Relaxed structures: Fm-3m NbN(100) on P4mm BaTiO3(100)

8 cells of NbN(100) on 5 of BaTiO3(100), with [010] along [02-1]; the film is strained by +2.5% and +0.9% in the plane and −0.4% along its normal. The learned potential PET-MAD placed the film on the substrate, for up to three pairs of terminations. DFT then relaxed up to 6 Å on each side of the interface, with the rest of the substrate held and the rest of the film rigid, and the same atoms of each slab alone.

The strained slab of Fm-3m NbN(100) alone (48 N and 48 Nb atoms), relaxed in r2SCAN+rVV10:
96
Lattice="-7.9523 4.0379 0 -3.9762 -8.0758 0 0 0 25.6" pbc="T T F"
N -6.102 -6.338 7.21
N -3.136 -5.352 7.218
N -10.081 -4.321 7.221
N -7.111 -3.334 7.212
N -4.117 -2.299 7.218
N -1.15 -1.313 7.211
N -8.094 -0.28 7.215
N -5.124 0.709 7.221
Nb -4.132 -7.421 7.506
Nb -8.095 -5.406 7.506
Nb -5.075 -4.286 7.507
Nb -2.178 -3.365 7.507
Nb -9.047 -2.272 7.507
Nb -6.16 -1.344 7.507
Nb -3.122 -0.229 7.505
Nb -7.108 1.795 7.506
N -4.171 -7.195 9.532
Nb -6.256 -6.404 9.498
N -8.149 -5.177 9.533
Nb -3.165 -5.188 9.503
Nb -10.234 -4.384 9.505
N -5.271 -4.394 9.534
N -1.983 -3.256 9.534
Nb -7.141 -3.171 9.5
Nb -4.089 -2.461 9.503
N -9.247 -2.374 9.534
N -5.959 -1.238 9.534
Nb -0.998 -1.245 9.499
N -3.083 -0.454 9.533
Nb -8.066 -0.44 9.503
Nb -4.973 0.773 9.505
N -7.059 1.566 9.533
Nb -4.053 -7.536 11.691
N -5.941 -6.314 11.671
Nb -8.032 -5.516 11.692
N -3.056 -5.497 11.674
N -9.915 -4.294 11.674
Nb -4.934 -4.282 11.694
N -7.033 -3.478 11.672
Nb -2.322 -3.367 11.693
Nb -8.91 -2.261 11.694
N -4.2 -2.152 11.674
Nb -6.299 -1.349 11.693
N -1.315 -1.334 11.671
N -8.175 -0.131 11.673
Nb -3.202 -0.113 11.692
N -5.293 0.683 11.675
Nb -7.176 1.906 11.693
N -4.127 -7.36 13.842
Nb -6.115 -6.351 13.842
N -8.103 -5.341 13.842
Nb -3.133 -5.341 13.842
Nb -10.091 -4.332 13.842
N -5.121 -4.332 13.842
Nb -7.109 -3.322 13.842
N -2.139 -3.322 13.842
N -9.097 -2.313 13.842
Nb -4.127 -2.313 13.842
N -6.115 -1.303 13.842
Nb -1.145 -1.303 13.842
Nb -8.103 -0.294 13.842
N -3.133 -0.294 13.842
Nb -5.121 0.716 13.842
N -7.109 1.725 13.842
N -6.112 -6.344 15.998
N -3.129 -5.334 15.998
N -10.088 -4.325 15.998
N -7.106 -3.315 15.998
N -4.123 -2.306 15.998
N -1.141 -1.296 15.998
N -8.1 -0.287 15.998
N -5.117 0.722 15.998
Nb -4.123 -7.355 16.163
Nb -8.099 -5.336 16.163
Nb -5.117 -4.327 16.163
Nb -2.135 -3.317 16.163
Nb -9.093 -2.308 16.163
Nb -6.111 -1.298 16.163
Nb -3.129 -0.289 16.163
Nb -7.105 1.73 16.163
Nb -6.107 -6.347 18.082
Nb -3.125 -5.338 18.082
Nb -10.083 -4.328 18.082
Nb -7.101 -3.319 18.082
Nb -4.119 -2.31 18.082
Nb -1.137 -1.3 18.082
Nb -8.095 -0.29 18.082
Nb -5.113 0.719 18.082
N -4.116 -7.356 18.349
N -8.092 -5.337 18.349
N -5.11 -4.327 18.349
N -2.128 -3.318 18.349
N -9.086 -2.308 18.349
N -6.104 -1.299 18.349
N -3.122 -0.289 18.349
N -7.098 1.73 18.349

The interface (25 Ba, 48 N, 48 Nb, 75 O and 25 Ti atoms), relaxed in r2SCAN+rVV10:
221
Lattice="-7.9523 4.0379 0 -3.9762 -8.0758 0 0 0 46.08" pbc="T T F"
O -3.88 -6.147 7.053
O -9.894 -4.188 7.075
O -5.917 -4.189 7.075
O -7.856 -2.109 7.053
O -3.88 -2.109 7.053
O -9.893 -0.151 7.075
O -5.917 -0.151 7.075
O -1.941 -0.151 7.075
O -7.856 1.929 7.053
O -3.88 1.929 7.053
Ti -6.04 -5.98 7.186
Ti -10.016 -1.942 7.186
Ti -6.04 -1.942 7.186
Ti -2.064 -1.942 7.186
Ti -6.04 2.096 7.186
Ba -7.971 -4.029 8.986
Ba -3.995 -4.029 8.986
Ba -7.971 0.009 8.986
Ba -3.995 0.009 8.986
Ba -0.019 0.009 8.986
O -5.942 -6.109 9.066
O -9.918 -2.072 9.066
O -5.942 -2.072 9.066
O -1.966 -2.072 9.066
O -5.942 1.966 9.066
O -3.928 -6.114 11.053
Ti -6.033 -5.975 11.071
O -9.921 -4.141 11.056
O -5.945 -4.141 11.056
O -7.904 -2.076 11.053
O -3.928 -2.076 11.053
Ti -10.009 -1.937 11.071
Ti -6.033 -1.937 11.071
Ti -2.057 -1.937 11.071
O -9.921 -0.103 11.056
O -5.945 -0.103 11.056
O -1.969 -0.103 11.056
O -7.904 1.962 11.053
O -3.928 1.962 11.053
Ti -6.033 2.101 11.071
Ba -3.976 -8.063 13.039
O -5.964 -6.101 13.039
Ba -7.952 -4.025 13.039
Ba -3.976 -4.025 13.039
O -9.94 -2.064 13.039
O -5.964 -2.063 13.039
O -1.988 -2.063 13.039
Ba -7.952 0.013 13.039
Ba -3.976 0.013 13.039
O -5.964 1.974 13.039
O -3.976 -6.101 15.027
Ti -5.964 -5.989 15.027
O -9.94 -4.123 15.027
O -5.964 -4.123 15.027
O -7.952 -2.064 15.027
O -3.976 -2.063 15.027
Ti -9.94 -1.951 15.027
Ti -5.964 -1.951 15.027
Ti -1.988 -1.951 15.027
O -9.94 -0.085 15.027
O -5.964 -0.085 15.027
O -1.988 -0.085 15.027
O -7.952 1.974 15.027
O -3.976 1.974 15.027
Ti -5.964 2.087 15.027
Ba -3.976 -8.063 17.015
O -5.964 -6.101 17.015
Ba -7.952 -4.025 17.015
Ba -3.976 -4.025 17.015
O -9.94 -2.064 17.015
O -5.964 -2.063 17.015
O -1.988 -2.063 17.015
Ba -7.952 0.013 17.015
Ba -3.976 0.013 17.015
O -5.964 1.974 17.015
O -3.976 -6.101 19.003
Ti -5.964 -5.989 19.003
O -9.94 -4.123 19.003
O -5.964 -4.123 19.003
O -7.952 -2.064 19.003
O -3.976 -2.063 19.003
Ti -9.94 -1.951 19.003
Ti -5.964 -1.951 19.003
Ti -1.988 -1.951 19.003
O -9.94 -0.085 19.003
O -5.964 -0.085 19.003
O -1.988 -0.085 19.003
O -7.952 1.974 19.003
O -3.976 1.974 19.003
Ti -5.964 2.087 19.003
O -5.937 -6.1 21.031
Ba -7.951 -4.038 20.999
Ba -3.979 -3.957 20.995
O -9.968 -2.055 21.031
O -5.999 -2.086 20.999
O -1.985 -2.06 20.987
Ba -7.922 0.038 20.992
Ba -4.01 -0.028 20.991
O -5.93 2.005 20.997
Ba -7.947 3.958 20.992
Ti -5.952 -6.083 22.842
Ti -9.95 -2.004 22.841
O -3.993 -2.023 23.014
O -5.973 -0.04 23.029
O -7.933 1.986 23.021
O -5.969 -4.186 23.098
O -9.918 -4.009 23.099
O -8.044 -2.041 23.105
Ti -5.959 -1.966 23.089
Ti -1.99 -1.998 23.087
O -9.961 -0.092 23.063
O -1.97 -0.01 23.071
Ti -5.972 2.016 23.1
O -3.882 1.959 23.108
O -3.97 -6.111 23.154
O -6.019 -2.094 24.902
O -1.994 -2.062 24.911
O -5.907 2.009 24.911
Ba -7.936 -4.056 24.992
Ba -4.046 -4.08 25.016
Ba -11.849 -4.029 25.035
Ba -3.928 -0.06 24.984
Ba -8.014 0.029 24.977
O -5.755 -6.365 25.813
O -10.137 -1.75 25.813
Nb -5.761 -6.537 27.757
N -8.364 -2.661 27.844
Nb -10.129 -1.599 27.756
N -7.522 -5.457 27.852
N -4.489 -4.432 27.909
N -11.404 -3.649 27.9
N -5.392 -1.43 27.861
N -2.469 -0.487 27.853
N -9.443 0.443 27.881
N -6.512 1.4 27.886
Nb -9.487 -4.793 28.178
Nb -6.389 -3.309 28.179
Nb -3.423 -2.455 28.189
Nb -7.468 -0.605 28.219
Nb -4.439 0.562 28.217
Nb -8.48 2.439 28.194
N -5.433 -6.424 30.042
N -10.48 -1.675 30.036
Nb -7.506 -5.643 30.132
Nb -4.334 -4.477 30.116
Nb -11.585 -3.623 30.093
Nb -8.411 -2.466 30.128
N -9.431 -4.42 30.196
N -6.485 -3.68 30.195
N -3.42 -2.394 30.205
Nb -5.502 -1.617 30.153
N -7.413 -0.4 30.224
Nb -2.331 -0.406 30.195
N -4.467 0.343 30.22
Nb -9.558 0.354 30.211
Nb -6.372 1.567 30.171
N -8.455 2.342 30.21
Nb -5.587 -6.663 32.297
N -7.457 -5.436 32.326
N -4.408 -4.744 32.33
N -11.451 -3.387 32.316
N -8.407 -2.693 32.322
Nb -3.643 -2.632 32.328
Nb -10.27 -1.463 32.288
N -5.495 -1.409 32.331
N -2.462 -0.682 32.345
N -6.43 1.36 32.34
Nb -8.271 2.594 32.33
Nb -9.6 -4.619 32.359
Nb -6.266 -3.513 32.356
Nb -7.615 -0.62 32.374
N -9.46 0.646 32.353
Nb -4.313 0.579 32.371
N -5.456 -6.58 34.497
Nb -7.444 -5.571 34.497
N -9.432 -4.561 34.497
Nb -4.462 -4.561 34.497
Nb -11.42 -3.552 34.497
N -6.449 -3.552 34.497
Nb -8.438 -2.542 34.497
N -3.467 -2.542 34.497
N -10.426 -1.533 34.497
Nb -5.456 -1.533 34.497
N -7.444 -0.523 34.497
Nb -2.473 -0.523 34.497
Nb -9.432 0.486 34.497
N -4.462 0.486 34.497
Nb -6.45 1.496 34.497
N -8.438 2.505 34.497
N -7.44 -5.564 36.653
N -4.458 -4.555 36.653
N -11.416 -3.545 36.653
N -8.434 -2.536 36.653
N -5.452 -1.526 36.653
N -2.47 -0.517 36.653
N -9.428 0.493 36.653
N -6.446 1.502 36.653
Nb -5.451 -6.575 36.818
Nb -9.427 -4.556 36.818
Nb -6.445 -3.547 36.818
Nb -3.463 -2.537 36.818
Nb -10.421 -1.528 36.818
Nb -7.439 -0.518 36.818
Nb -4.457 0.491 36.818
Nb -8.433 2.51 36.818
Nb -7.435 -5.568 38.737
Nb -4.453 -4.558 38.737
Nb -11.411 -3.549 38.737
Nb -8.429 -2.539 38.737
Nb -5.447 -1.53 38.737
Nb -2.465 -0.52 38.737
Nb -9.423 0.489 38.737
Nb -6.441 1.499 38.737
N -5.444 -6.576 39.004
N -9.42 -4.557 39.004
N -6.438 -3.547 39.004
N -3.456 -2.538 39.004
N -10.414 -1.528 39.004
N -7.432 -0.519 39.004
N -4.45 0.491 39.004
N -8.426 2.51 39.004
